Relaxed structures from a DFT study of Mo on Se's site in free-standing monolayer MoSSe (Janus 2H)

They can include metastable forms and reference structures, such as a clean host or a free molecule. Learned potentials proposed many of the starting structures, and made any amorphous part.

A slab (Mo82S81Se80, charge +1, net moment 1 μB), relaxed in r2SCAN+rVV10:
243
Lattice="29.1328 0 0 -14.5664 25.2298 0 0 0 19" pbc="T T F"
Se 9.687 1.872 7.742
Se 12.941 1.87 7.724
Se 16.191 1.87 7.726
Se 19.444 1.87 7.749
Se 8.069 4.665 7.748
Se 11.318 4.67 7.723
Se 14.566 4.671 7.716
Se 17.815 4.67 7.726
Se 6.456 7.459 7.748
Se 9.7 7.469 7.723
Se 12.944 7.473 7.71
Se 16.189 7.473 7.711
Se 19.435 7.468 7.726
Se -4.841 10.253 7.743
Se 4.846 10.256 7.742
Se 8.085 10.27 7.723
Se 11.325 10.277 7.71
Se 14.567 10.279 7.706
Se 17.808 10.277 7.71
Se 21.05 10.268 7.723
Se -6.47 13.074 7.722
Se -3.233 13.066 7.732
Se 0.001 13.064 7.737
Se 3.236 13.069 7.732
Se 6.472 13.075 7.724
Se 9.71 13.083 7.716
Se 12.948 13.087 7.711
Se 16.186 13.088 7.71
Se 19.424 13.083 7.714
Se -8.097 15.893 7.722
Se -4.858 15.884 7.722
Se -1.618 15.879 7.725
Se 1.62 15.879 7.726
Se 4.859 15.884 7.726
Se 8.097 15.89 7.726
Se 11.333 15.897 7.726
Se 14.566 15.9 7.726
Se 17.799 15.899 7.724
Se -9.727 18.714 7.743
Se -6.486 18.7 7.732
Se -3.243 18.692 7.725
Se 0.001 18.689 7.723
Se 3.244 18.692 7.729
Se 6.484 18.697 7.738
Se 9.723 18.707 7.75
Se -4.871 21.502 7.737
Se -1.623 21.497 7.726
Se 1.624 21.496 7.729
Se 4.871 21.501 7.745
Se -3.249 24.301 7.732
Se 0 24.299 7.726
Se 3.249 24.3 7.738
Mo -0.416 1.625 7.821
Se 6.421 1.874 7.786
Se 22.713 1.874 7.807
Se 24.324 4.648 7.815
Se 4.82 4.651 7.792
Se 21.066 4.665 7.756
Se -3.206 7.414 7.799
Se 0.005 7.425 7.818
Se 3.215 7.427 7.786
Se 22.68 7.454 7.754
Se -1.612 10.245 7.762
Se 1.617 10.25 7.759
Se 12.954 18.715 7.757
Se 16.177 18.718 7.755
Se -11.368 21.55 7.799
Se -8.119 21.515 7.762
Se 8.115 21.508 7.774
Se 11.361 21.536 7.808
Se 14.569 21.544 7.816
Se -9.752 24.325 7.819
Se -6.5 24.308 7.759
Se 6.499 24.307 7.774
Se 9.736 24.31 7.836
Se 26.017 1.831 7.863
Se 3.117 1.87 7.863
Se -1.525 4.535 7.911
Se 1.559 4.567 7.863
Se -13.02 24.446 7.912
Se 12.976 24.419 7.864
Mo 9.706 0.005 9.433
Mo 12.946 0.003 9.416
Mo 16.185 0.003 9.419
Mo 19.424 0.005 9.443
Mo 8.078 2.806 9.446
Mo 11.323 2.806 9.418
Mo 14.565 2.806 9.41
Mo 17.807 2.807 9.422
Mo 9.706 5.606 9.42
Mo 12.946 5.608 9.405
Mo 16.186 5.608 9.406
Mo 19.427 5.607 9.425
Mo -4.846 8.394 9.45
Mo 4.85 8.396 9.446
Mo 8.09 8.406 9.42
Mo 11.328 8.409 9.403
Mo 14.567 8.41 9.397
Mo 17.805 8.409 9.404
Mo 21.045 8.405 9.423
Mo -6.471 11.206 9.417
Mo -3.234 11.204 9.434
Mo 0.002 11.204 9.442
Mo 3.238 11.206 9.433
Mo 6.473 11.207 9.418
Mo 9.711 11.211 9.405
Mo 12.948 11.213 9.397
Mo 16.186 11.214 9.397
Mo 19.423 11.211 9.404
Mo -8.094 14.016 9.407
Mo -4.856 14.013 9.413
Mo -1.618 14.011 9.42
Mo 1.62 14.012 9.42
Mo 4.857 14.013 9.416
Mo 8.094 14.014 9.41
Mo 11.331 14.017 9.406
Mo 14.567 14.019 9.404
Mo 17.803 14.019 9.404
Mo -9.716 16.826 9.417
Mo -6.477 16.821 9.413
Mo -3.239 16.819 9.412
Mo 0 16.818 9.413
Mo 3.239 16.818 9.415
Mo 6.477 16.819 9.419
Mo 9.716 16.821 9.422
Mo 12.951 16.824 9.425
Mo 16.183 16.827 9.423
Mo -8.1 19.63 9.434
Mo -4.86 19.626 9.42
Mo -1.62 19.624 9.413
Mo 1.62 19.624 9.416
Mo 4.859 19.624 9.426
Mo 8.098 19.623 9.443
Mo -6.481 22.433 9.442
Mo -3.24 22.43 9.42
Mo 0 22.429 9.415
Mo 3.24 22.429 9.426
Mo 6.467 0.008 9.476
Mo 22.663 0.005 9.495
Mo 4.822 2.809 9.503
Mo 21.05 2.807 9.456
Mo 24.314 2.801 9.532
Mo -3.214 5.57 9.528
Mo 3.225 5.575 9.503
Mo 6.465 5.602 9.453
Mo 22.671 5.599 9.463
Mo -1.613 8.395 9.481
Mo 1.622 8.4 9.476
Mo -11.339 19.639 9.45
Mo 11.337 19.63 9.457
Mo 14.566 19.637 9.463
Mo -9.721 22.439 9.481
Mo 6.479 22.429 9.454
Mo 9.717 22.427 9.496
Mo -12.968 22.465 9.529
Mo 12.964 22.459 9.533
Mo 3.237 0.025 9.565
Mo 1.505 2.737 9.607
Mo 0.021 5.594 9.565
Mo 11.313 25.22 9.594
Mo 29.097 0.038 9.754
Mo 27.53 2.753 9.752
S 12.948 1.874 10.936
S 16.18 1.875 10.938
S 11.333 4.677 10.936
S 14.565 4.677 10.929
S 17.797 4.679 10.94
S 9.717 7.479 10.937
S 12.95 7.479 10.924
S 16.182 7.48 10.925
S 19.415 7.481 10.94
S 8.099 10.28 10.936
S 11.333 10.279 10.924
S 14.567 10.279 10.92
S 17.801 10.28 10.924
S 21.036 10.281 10.936
S -6.478 13.081 10.933
S -3.24 13.084 10.943
S 0.001 13.087 10.949
S 3.241 13.085 10.945
S 6.478 13.08 10.936
S 9.715 13.078 10.929
S 12.95 13.078 10.925
S 16.185 13.079 10.924
S 19.42 13.081 10.927
S -8.095 15.883 10.933
S -4.858 15.884 10.934
S -1.62 15.886 10.936
S 1.619 15.885 10.938
S 4.857 15.882 10.938
S 8.095 15.878 10.939
S 11.332 15.876 10.94
S 14.568 15.877 10.94
S 17.803 15.88 10.936
S -6.474 18.685 10.943
S -3.237 18.687 10.936
S -0.001 18.688 10.935
S 3.235 18.686 10.941
S -4.851 21.491 10.949
S -1.618 21.492 10.938
S 1.615 21.492 10.941
S -3.232 24.298 10.945
S -0.002 24.298 10.938
S 6.478 1.88 10.995
S 9.715 1.875 10.953
S 19.411 1.876 10.962
S 22.642 1.885 11.012
S 4.868 4.68 11.01
S 8.101 4.678 10.962
S 21.029 4.68 10.971
S 24.265 4.68 11.028
S -3.244 7.48 11.003
S 0.011 7.508 11.027
S 3.248 7.473 10.995
S 6.483 7.48 10.962
S 22.651 7.482 10.967
S -4.86 10.279 10.954
S -1.62 10.289 10.974
S 1.627 10.29 10.972
S 4.863 10.279 10.953
S -9.713 18.685 10.954
S 6.471 18.679 10.951
S 9.712 18.676 10.962
S 12.949 18.674 10.971
S 16.187 18.679 10.967
S -11.329 21.483 11.003
S -8.084 21.485 10.974
S 4.847 21.487 10.958
S 8.08 21.473 10.986
S 11.335 21.469 11.012
S 14.567 21.477 11.029
S -9.677 24.289 11.027
S -6.459 24.297 10.972
S 3.227 24.297 10.951
S 6.451 24.294 10.985
S 3.235 1.882 11.075
S -1.606 4.732 11.135
S 1.629 4.663 11.075
S -12.889 24.276 11.136
S 9.659 24.265 11.053
S 25.821 1.833 11.153
S 12.879 24.248 11.154
S -0.006 1.865 11.294

A slab (Mo37S36Se35, net moment 2 μB), relaxed in rev-vdW-DF2:
108
Lattice="19.416 0 0 -9.708 16.8147 0 0 0 19" pbc="T T F"
Mo -0.076 1.796 7.741
Se 9.708 7.474 7.747
Se 6.435 1.87 7.783
Se 9.708 1.867 7.763
Se 12.98 1.866 7.788
Se 14.596 4.646 7.791
Se 4.825 4.653 7.788
Se 8.081 4.667 7.757
Se 11.337 4.665 7.758
Se -3.215 7.433 7.779
Se 0.003 7.443 7.799
Se 3.219 7.438 7.781
Se 6.465 7.468 7.756
Se 12.953 7.465 7.754
Se -4.854 10.276 7.757
Se -1.617 10.264 7.767
Se 1.618 10.265 7.77
Se 4.853 10.276 7.762
Se 8.091 10.29 7.757
Se 11.323 10.289 7.754
Se -6.495 13.118 7.781
Se -3.246 13.085 7.769
Se 0 13.078 7.768
Se 3.244 13.084 7.774
Se 6.489 13.113 7.788
Se 9.705 13.122 7.792
Se -4.877 15.898 7.802
Se -1.627 15.886 7.771
Se 1.626 15.885 7.775
Se 4.873 15.893 7.814
Se 16.294 1.847 7.863
Se 3.12 1.864 7.853
Se -1.533 4.556 7.851
Se 1.555 4.567 7.85
Se -8.142 16.017 7.854
Se 8.127 15.996 7.864
Mo 6.47 0.001 9.49
Mo 9.706 0.001 9.473
Mo 12.941 -0.001 9.498
Mo 4.834 2.802 9.513
Mo 8.085 2.803 9.468
Mo 11.33 2.802 9.47
Mo 14.581 2.797 9.519
Mo -3.214 5.578 9.508
Mo 3.224 5.585 9.51
Mo 6.468 5.603 9.47
Mo 9.71 5.605 9.456
Mo 12.953 5.601 9.469
Mo -4.85 8.4 9.462
Mo -1.616 8.402 9.485
Mo 1.618 8.403 9.487
Mo 4.852 8.402 9.466
Mo 8.091 8.41 9.456
Mo 11.328 8.409 9.454
Mo -6.476 11.217 9.462
Mo -3.238 11.208 9.467
Mo -0.001 11.207 9.472
Mo 3.236 11.207 9.472
Mo 6.474 11.214 9.469
Mo 9.709 11.221 9.469
Mo -8.101 14.046 9.511
Mo -4.857 14.016 9.487
Mo -1.62 14.012 9.473
Mo 1.616 14.011 9.477
Mo 4.852 14.011 9.497
Mo 8.094 14.034 9.52
Mo 3.247 0.005 9.556
Mo 1.558 2.764 9.641
Mo 0.007 5.608 9.551
Mo 6.456 16.809 9.571
Mo -0.012 0.065 9.672
Mo -1.568 2.757 9.664
S 6.48 1.876 11.019
S 9.706 1.874 11.001
S 12.931 1.876 11.024
S 4.863 4.677 11.029
S 8.095 4.675 10.996
S 11.325 4.676 10.996
S 14.559 4.677 11.028
S -3.245 7.471 11.011
S 0.001 7.505 11.042
S 3.245 7.475 11.016
S 6.477 7.476 10.995
S 9.71 7.475 10.987
S 12.942 7.476 10.993
S -4.86 10.272 10.993
S -1.624 10.279 11.006
S 1.62 10.28 11.009
S 4.858 10.271 10.999
S 8.093 10.273 10.996
S 11.326 10.274 10.993
S -6.478 13.071 11.013
S -3.235 13.07 11.007
S -0.004 13.075 11.007
S 3.227 13.067 11.015
S 6.472 13.064 11.023
S 9.711 13.074 11.029
S -4.823 15.864 11.047
S -1.612 15.879 11.011
S 1.604 15.878 11.015
S 16.137 1.85 11.116
S 3.265 1.859 11.1
S -1.613 4.705 11.103
S 1.622 4.698 11.097
S -8.053 15.866 11.109
S 4.812 15.857 11.058
S 8.048 15.854 11.119
S 0.002 1.87 11.259

A slab (Mo82S81Se80, net moment 2 μB), relaxed in r2SCAN+rVV10:
243
Lattice="29.1328 0 0 -14.5664 25.2298 0 0 0 19" pbc="T T F"
Se 14.568 4.67 7.749
Se 12.946 7.473 7.745
Se 16.19 7.471 7.741
Se 19.434 7.464 7.747
Se 11.327 10.278 7.744
Se 14.567 10.279 7.735
Se 17.808 10.275 7.733
Se 21.05 10.267 7.738
Se -6.469 13.074 7.735
Se -3.232 13.067 7.745
Se 9.71 13.084 7.747
Se 12.947 13.089 7.739
Se 16.185 13.088 7.732
Se 19.424 13.083 7.73
Se -8.097 15.894 7.735
Se -4.857 15.885 7.737
Se -1.618 15.879 7.743
Se 1.619 15.879 7.749
Se 14.563 15.903 7.745
Se 17.798 15.901 7.738
Se -6.483 18.701 7.746
Se -3.242 18.692 7.744
Se -0.001 18.688 7.748
Mo -0.122 1.77 7.762
Se 6.432 1.878 7.817
Se 9.693 1.873 7.775
Se 12.943 1.87 7.757
Se 16.19 1.867 7.758
Se 19.439 1.864 7.778
Se 22.699 1.861 7.825
Se 24.319 4.634 7.823
Se 4.83 4.656 7.83
Se 8.075 4.668 7.785
Se 11.322 4.671 7.759
Se 17.815 4.666 7.755
Se 21.064 4.657 7.778
Se -3.203 7.413 7.798
Se 0.012 7.427 7.827
Se 3.224 7.431 7.813
Se 22.68 7.449 7.765
Se 6.463 7.461 7.783
Se 9.704 7.47 7.76
Se -1.609 10.246 7.772
Se -4.84 10.252 7.752
Se 1.621 10.251 7.78
Se 4.85 10.26 7.771
Se 8.088 10.272 7.757
Se 0.003 13.065 7.755
Se 3.237 13.07 7.757
Se 6.472 13.076 7.754
Se 4.856 15.884 7.753
Se 8.094 15.891 7.755
Se 11.33 15.899 7.752
Se -9.726 18.716 7.753
Se 3.239 18.69 7.756
Se 6.478 18.695 7.767
Se 9.716 18.707 7.775
Se 12.947 18.719 7.776
Se 16.174 18.723 7.764
Se -8.114 21.517 7.775
Se -4.868 21.503 7.758
Se -1.623 21.496 7.752
Se 1.62 21.494 7.757
Se 4.863 21.497 7.774
Se 8.103 21.505 7.8
Se 11.343 21.534 7.823
Se -11.365 21.555 7.8
Se 14.556 21.551 7.822
Se -9.743 24.33 7.831
Se -6.495 24.311 7.784
Se -3.247 24.301 7.761
Se -0.001 24.297 7.756
Se 3.244 24.296 7.769
Se 6.489 24.3 7.801
Se 25.998 1.84 7.915
Se 3.135 1.882 7.898
Se -1.512 4.528 7.886
Se 1.577 4.57 7.894
Se 9.729 24.308 7.86
Se 12.971 24.406 7.916
Se -13.012 24.466 7.889
Mo 12.946 0 9.447
Mo 14.567 2.804 9.443
Mo 12.95 5.608 9.44
Mo 16.189 5.607 9.437
Mo 19.429 5.604 9.448
Mo 11.332 8.412 9.438
Mo 14.571 8.412 9.428
Mo 17.809 8.41 9.428
Mo 21.049 8.404 9.438
Mo -6.468 11.205 9.429
Mo -3.234 11.203 9.443
Mo 6.475 11.211 9.449
Mo 9.713 11.215 9.438
Mo 12.951 11.217 9.427
Mo 16.189 11.216 9.421
Mo 19.426 11.212 9.421
Mo -8.092 14.017 9.421
Mo -4.855 14.013 9.426
Mo -1.619 14.011 9.436
Mo 1.617 14.012 9.443
Mo 4.855 14.014 9.443
Mo 8.094 14.016 9.44
Mo 11.332 14.021 9.434
Mo 14.569 14.023 9.427
Mo 17.805 14.022 9.421
Mo -9.715 16.829 9.429
Mo -6.477 16.821 9.427
Mo -3.24 16.818 9.429
Mo -0.003 16.816 9.435
Mo 3.235 16.817 9.442
Mo 6.473 16.818 9.447
Mo 9.712 16.823 9.449
Mo 12.95 16.829 9.446
Mo 16.184 16.832 9.437
Mo -8.099 19.63 9.445
Mo -4.86 19.625 9.438
Mo -1.622 19.622 9.436
Mo 1.615 19.621 9.443
Mo -3.241 22.427 9.446
Mo -0.003 22.425 9.444
Mo 6.472 0.006 9.501
Mo 9.71 0.002 9.462
Mo 16.182 0 9.45
Mo 19.417 -0.001 9.472
Mo 4.843 2.81 9.54
Mo 8.088 2.805 9.48
Mo 11.328 2.805 9.452
Mo 17.806 2.803 9.452
Mo 21.046 2.8 9.481
Mo 24.291 2.795 9.545
Mo -3.205 5.566 9.519
Mo 3.234 5.589 9.537
Mo 6.473 5.606 9.49
Mo 9.712 5.608 9.457
Mo 22.673 5.597 9.476
Mo -4.843 8.391 9.455
Mo -1.611 8.395 9.486
Mo 1.622 8.403 9.496
Mo 4.854 8.403 9.477
Mo 8.094 8.41 9.456
Mo 0.001 11.205 9.457
Mo 3.238 11.209 9.458
Mo -11.339 19.645 9.456
Mo 4.852 19.62 9.455
Mo 8.089 19.62 9.47
Mo 11.33 19.631 9.478
Mo 14.566 19.643 9.474
Mo -9.719 22.44 9.49
Mo -6.479 22.431 9.461
Mo 3.233 22.424 9.456
Mo 6.468 22.423 9.482
Mo 9.704 22.422 9.519
Mo 12.947 22.446 9.544
Mo -12.966 22.477 9.52
Mo 8.083 25.226 9.52
Mo 3.247 0.02 9.575
Mo 0.019 5.6 9.57
Mo 11.306 25.22 9.607
Mo -0.025 0.063 9.71
Mo -1.579 2.747 9.701
Mo 1.574 2.773 9.667
S 14.573 10.284 10.948
S 17.807 10.283 10.946
S -6.476 13.08 10.946
S 16.19 13.085 10.945
S 19.423 13.083 10.942
S -8.095 15.885 10.946
S -4.86 15.882 10.949
S 17.805 15.887 10.95
S 6.492 1.873 11.028
S 9.721 1.87 10.987
S 12.951 1.87 10.969
S 16.181 1.871 10.97
S 19.41 1.872 10.99
S 22.635 1.875 11.036
S 4.875 4.685 11.045
S 8.107 4.678 10.998
S 11.339 4.677 10.972
S 14.57 4.677 10.962
S 17.803 4.678 10.967
S 21.036 4.68 10.99
S 24.277 4.681 11.032
S -3.24 7.468 11.002
S 0.004 7.506 11.041
S 3.248 7.487 11.023
S 6.485 7.486 10.996
S 9.721 7.482 10.972
S 12.956 7.481 10.957
S 16.189 7.481 10.953
S 19.424 7.481 10.96
S 22.66 7.48 10.978
S -4.857 10.274 10.962
S -1.623 10.285 10.983
S 1.622 10.292 10.992
S 4.861 10.285 10.983
S 8.1 10.285 10.969
S 11.337 10.284 10.956
S 21.042 10.281 10.951
S -3.242 13.081 10.956
S -0.004 13.085 10.967
S 3.237 13.086 10.97
S 6.477 13.083 10.966
S 9.717 13.084 10.959
S 12.954 13.085 10.951
S -1.624 15.883 10.955
S 1.613 15.883 10.962
S 4.852 15.882 10.966
S 8.093 15.881 10.967
S 11.334 15.883 10.964
S 14.572 15.885 10.958
S -9.716 18.69 10.963
S -6.476 18.684 10.958
S -3.241 18.684 10.956
S -0.007 18.684 10.96
S 3.228 18.682 10.969
S 6.465 18.677 10.98
S 9.708 18.677 10.987
S 12.952 18.683 10.987
S 16.188 18.688 10.976
S -11.338 21.493 11.003
S -8.088 21.483 10.986
S -4.854 21.486 10.97
S -1.622 21.487 10.964
S 1.609 21.486 10.97
S 4.839 21.482 10.987
S 8.071 21.471 11.013
S 11.323 21.47 11.033
S 14.573 21.489 11.031
S -9.678 24.281 11.046
S -6.458 24.29 10.997
S -3.232 24.292 10.974
S -0.004 24.293 10.969
S 3.222 24.292 10.982
S 6.444 24.287 11.015
S 25.84 1.846 11.141
S 3.273 1.865 11.117
S -1.607 4.704 11.115
S 1.63 4.702 11.114
S -12.909 24.288 11.12
S 9.656 24.264 11.074
S 12.896 24.26 11.142
S 0.006 1.874 11.27

A slab (Mo37S36Se35, charge -1, net moment 3 μB), relaxed in rev-vdW-DF2:
108
Lattice="19.416 0 0 -9.708 16.8147 0 0 0 19" pbc="T T F"
Mo 0.001 1.866 7.716
Se 9.708 1.867 7.83
Se 8.078 4.665 7.829
Se 11.338 4.665 7.829
Se 6.461 7.465 7.829
Se 9.708 7.473 7.821
Se 12.955 7.466 7.829
Se -4.853 10.276 7.83
Se -1.617 10.264 7.837
Se 1.617 10.265 7.837
Se 4.853 10.276 7.83
Se 8.091 10.289 7.829
Se 11.325 10.289 7.829
Se -3.246 13.085 7.837
Se 0 13.078 7.831
Se 3.246 13.085 7.837
Se -1.628 15.886 7.837
Se 1.628 15.886 7.837
Se 3.1 1.86 7.922
Se 6.43 1.868 7.852
Se 12.986 1.868 7.852
Se 16.316 1.86 7.921
Se -1.543 4.559 7.922
Se 1.542 4.557 7.922
Se 4.818 4.65 7.861
Se 14.598 4.65 7.861
Se -3.215 7.438 7.852
Se 0 7.44 7.873
Se 3.215 7.438 7.852
Se -6.493 13.114 7.852
Se 6.493 13.114 7.852
Se 9.708 13.12 7.861
Se -4.884 15.898 7.873
Se 4.884 15.897 7.872
Se -8.15 16.003 7.922
Se 8.152 16.003 7.922
Mo 9.708 -0.001 9.537
Mo 8.084 2.799 9.536
Mo 11.332 2.799 9.536
Mo 6.464 5.6 9.541
Mo 9.708 5.602 9.527
Mo 12.952 5.6 9.542
Mo -4.848 8.404 9.537
Mo 4.848 8.404 9.536
Mo 8.088 8.408 9.527
Mo 11.328 8.408 9.527
Mo -6.472 11.216 9.536
Mo -3.235 11.21 9.537
Mo 0 11.211 9.538
Mo 3.235 11.211 9.537
Mo 6.472 11.216 9.536
Mo 9.708 11.219 9.541
Mo -1.617 14.012 9.538
Mo 1.618 14.012 9.538
Mo 3.239 -0.001 9.625
Mo 6.471 -0.001 9.557
Mo 12.946 -0.001 9.557
Mo 16.178 -0.001 9.624
Mo 4.832 2.796 9.584
Mo 14.584 2.796 9.583
Mo -3.22 5.59 9.584
Mo 0 5.608 9.624
Mo 3.219 5.589 9.583
Mo -1.616 8.407 9.557
Mo 1.616 8.407 9.557
Mo -8.095 14.034 9.584
Mo -4.854 14.014 9.557
Mo 4.854 14.014 9.557
Mo 8.095 14.035 9.583
Mo 0.001 0.043 9.716
Mo -1.581 2.781 9.715
Mo 1.581 2.781 9.716
S 6.48 1.87 11.087
S 9.708 1.869 11.066
S 12.936 1.87 11.087
S 4.858 4.674 11.097
S 8.091 4.671 11.065
S 11.324 4.671 11.065
S 14.558 4.673 11.098
S -3.242 7.48 11.088
S 0 7.508 11.114
S 3.242 7.48 11.087
S 6.473 7.475 11.065
S 9.708 7.473 11.057
S 12.943 7.475 11.065
S -4.855 10.275 11.067
S -1.619 10.285 11.076
S 1.62 10.285 11.076
S 4.855 10.275 11.066
S 8.089 10.274 11.065
S 11.327 10.274 11.065
S -6.469 13.07 11.087
S -3.229 13.073 11.076
S 0 13.078 11.071
S 3.229 13.073 11.076
S 6.47 13.07 11.087
S 9.708 13.073 11.097
S -4.824 15.863 11.114
S -1.609 15.877 11.076
S 1.61 15.877 11.076
S 4.825 15.863 11.113
S 3.268 1.851 11.177
S 16.148 1.85 11.176
S -1.619 4.707 11.176
S 1.619 4.708 11.176
S -8.058 15.862 11.177
S 8.059 15.861 11.176
S 0 1.868 11.284

A slab (Mo82S81Se80, charge -1, net moment 3 μB), relaxed in r2SCAN+rVV10:
243
Lattice="29.1328 0 0 -14.5664 25.2298 0 0 0 19" pbc="T T F"
Mo 0 1.868 7.724
Se 9.688 1.867 7.825
Se 12.941 1.868 7.806
Se 16.192 1.868 7.806
Se 19.445 1.867 7.825
Se 8.064 4.662 7.836
Se 11.316 4.668 7.81
Se 14.566 4.669 7.802
Se 17.817 4.668 7.81
Se 21.068 4.662 7.836
Se 6.451 7.456 7.836
Se 9.696 7.467 7.812
Se 12.943 7.472 7.8
Se 16.19 7.472 7.8
Se 19.436 7.467 7.812
Se 22.682 7.456 7.836
Se -4.843 10.26 7.825
Se -1.613 10.255 7.841
Se 1.614 10.255 7.841
Se 4.843 10.26 7.825
Se 8.082 10.269 7.81
Se 11.324 10.276 7.8
Se 14.566 10.279 7.796
Se 17.809 10.276 7.8
Se 21.051 10.269 7.81
Se -6.47 13.077 7.806
Se -3.234 13.072 7.812
Se 0 13.07 7.816
Se 3.234 13.072 7.812
Se 6.47 13.077 7.806
Se 9.709 13.084 7.802
Se 12.947 13.088 7.8
Se 16.186 13.088 7.8
Se 19.424 13.084 7.802
Se -8.095 15.892 7.806
Se -4.856 15.885 7.803
Se -1.619 15.881 7.803
Se 1.619 15.881 7.803
Se 4.856 15.885 7.803
Se 8.095 15.892 7.806
Se 11.332 15.899 7.81
Se 14.566 15.902 7.812
Se 17.801 15.899 7.81
Se -9.721 18.709 7.825
Se -6.481 18.697 7.812
Se -3.241 18.691 7.803
Se 0 18.689 7.799
Se 3.241 18.691 7.803
Se 6.481 18.697 7.812
Se 9.721 18.709 7.825
Se 12.953 18.718 7.836
Se 16.18 18.718 7.836
Se -8.11 21.508 7.841
Se -4.866 21.498 7.816
Se -1.622 21.494 7.803
Se 1.622 21.494 7.803
Se 4.866 21.498 7.816
Se 8.11 21.508 7.841
Se -6.497 24.303 7.841
Se -3.247 24.297 7.812
Se 0 24.296 7.803
Se 3.247 24.298 7.812
Se 6.497 24.303 7.841
Se 6.422 1.868 7.87
Se 22.711 1.868 7.87
Se 4.812 4.647 7.884
Se 24.321 4.647 7.884
Se -3.21 7.431 7.87
Se 0 7.435 7.894
Se 3.21 7.431 7.87
Se -11.354 21.537 7.87
Se 11.354 21.538 7.87
Se 14.566 21.542 7.884
Se -9.746 24.316 7.894
Se 9.746 24.316 7.894
Se 3.106 1.862 7.955
Se 26.027 1.862 7.955
Se -1.547 4.562 7.955
Se 1.547 4.562 7.955
Se -13.007 24.412 7.956
Se 13.007 24.412 7.955
Mo 9.71 -0.002 9.514
Mo 12.948 -0.002 9.495
Mo 16.185 -0.002 9.495
Mo 19.422 -0.002 9.514
Mo 8.082 2.799 9.53
Mo 11.325 2.801 9.501
Mo 14.566 2.801 9.492
Mo 17.808 2.801 9.501
Mo 21.051 2.799 9.53
Mo 6.462 5.6 9.54
Mo 9.704 5.603 9.507
Mo 12.946 5.604 9.491
Mo 16.187 5.604 9.491
Mo 19.429 5.603 9.507
Mo 22.671 5.6 9.54
Mo -4.847 8.403 9.53
Mo 4.846 8.403 9.53
Mo 8.086 8.406 9.507
Mo 11.326 8.408 9.491
Mo 14.566 8.409 9.486
Mo 17.807 8.408 9.491
Mo 21.047 8.406 9.507
Mo -6.47 11.211 9.501
Mo -3.235 11.214 9.514
Mo 0 11.215 9.522
Mo 3.235 11.214 9.514
Mo 6.47 11.211 9.501
Mo 9.708 11.212 9.491
Mo 12.947 11.214 9.486
Mo 16.186 11.214 9.486
Mo 19.425 11.212 9.491
Mo -8.091 14.017 9.492
Mo -4.854 14.017 9.495
Mo -1.618 14.018 9.499
Mo 1.618 14.018 9.499
Mo 4.854 14.017 9.495
Mo 8.091 14.017 9.492
Mo 11.329 14.02 9.491
Mo 14.566 14.021 9.491
Mo 17.804 14.02 9.491
Mo -9.711 16.825 9.501
Mo -6.473 16.821 9.495
Mo -3.236 16.82 9.491
Mo 0 16.82 9.49
Mo 3.236 16.82 9.491
Mo 6.473 16.821 9.495
Mo 9.711 16.825 9.501
Mo 12.948 16.828 9.507
Mo 16.185 16.828 9.507
Mo -11.331 19.634 9.53
Mo -8.091 19.625 9.514
Mo -4.854 19.623 9.499
Mo -1.618 19.623 9.49
Mo 1.618 19.623 9.49
Mo 4.854 19.623 9.499
Mo 8.091 19.625 9.514
Mo 11.331 19.634 9.53
Mo 14.566 19.637 9.54
Mo -6.472 22.425 9.522
Mo -3.236 22.425 9.499
Mo 0 22.426 9.492
Mo 3.236 22.425 9.499
Mo 6.472 22.426 9.522
Mo 3.241 -0.002 9.636
Mo 6.473 -0.002 9.558
Mo 22.66 -0.002 9.558
Mo 25.892 -0.002 9.636
Mo 4.835 2.796 9.593
Mo 24.298 2.796 9.593
Mo -3.221 5.592 9.593
Mo 0 5.611 9.636
Mo 3.221 5.592 9.593
Mo -1.616 8.41 9.558
Mo 1.616 8.41 9.558
Mo -12.952 22.448 9.593
Mo -9.709 22.428 9.558
Mo 9.709 22.428 9.558
Mo 12.952 22.448 9.593
Mo 0 0.03 9.735
Mo -1.592 2.788 9.734
Mo 1.593 2.788 9.735
S 9.718 1.867 11.036
S 12.95 1.868 11.017
S 16.183 1.867 11.017
S 19.415 1.867 11.036
S 8.098 4.672 11.047
S 11.332 4.672 11.021
S 14.566 4.672 11.013
S 17.801 4.672 11.021
S 21.035 4.672 11.047
S 6.477 7.48 11.047
S 9.713 7.476 11.023
S 12.949 7.476 11.011
S 16.184 7.476 11.011
S 19.42 7.477 11.023
S 22.656 7.48 11.047
S -4.858 10.286 11.036
S 4.858 10.286 11.036
S 8.093 10.281 11.021
S 11.33 10.279 11.011
S 14.566 10.279 11.008
S 17.803 10.279 11.011
S 21.04 10.281 11.021
S -6.474 13.085 11.017
S -3.238 13.091 11.025
S 0 13.095 11.029
S 3.238 13.091 11.025
S 6.474 13.085 11.017
S 9.71 13.082 11.013
S 12.948 13.082 11.011
S 16.185 13.082 11.011
S 19.422 13.082 11.013
S -8.09 15.884 11.017
S -4.853 15.887 11.016
S -1.618 15.89 11.016
S 1.618 15.89 11.016
S 4.853 15.887 11.016
S 8.09 15.884 11.017
S 11.328 15.883 11.021
S 14.566 15.883 11.023
S 17.805 15.883 11.021
S -9.706 18.683 11.036
S -6.466 18.683 11.025
S -3.233 18.687 11.016
S 0 18.689 11.012
S 3.233 18.687 11.016
S 6.467 18.683 11.025
S 9.706 18.683 11.036
S 12.945 18.684 11.047
S 16.188 18.684 11.047
S -4.844 21.486 11.029
S -1.615 21.489 11.016
S 1.615 21.489 11.016
S 4.845 21.486 11.029
S -3.228 24.292 11.025
S 0 24.293 11.016
S 3.229 24.292 11.025
S 6.488 1.868 11.08
S 22.645 1.868 11.08
S 4.862 4.676 11.094
S 24.27 4.676 11.094
S -3.243 7.488 11.08
S 0 7.517 11.108
S 3.243 7.488 11.08
S -1.622 10.299 11.053
S 1.622 10.299 11.053
S -11.321 21.48 11.08
S -8.076 21.479 11.054
S 8.076 21.479 11.053
S 11.322 21.48 11.08
S 14.566 21.484 11.094
S -9.675 24.274 11.108
S -6.454 24.288 11.054
S 6.455 24.288 11.053
S 9.675 24.274 11.108
S 3.275 1.849 11.181
S 25.858 1.849 11.181
S -1.62 4.715 11.181
S 1.62 4.715 11.181
S -12.911 24.272 11.181
S 12.911 24.272 11.181
S 0 1.869 11.276
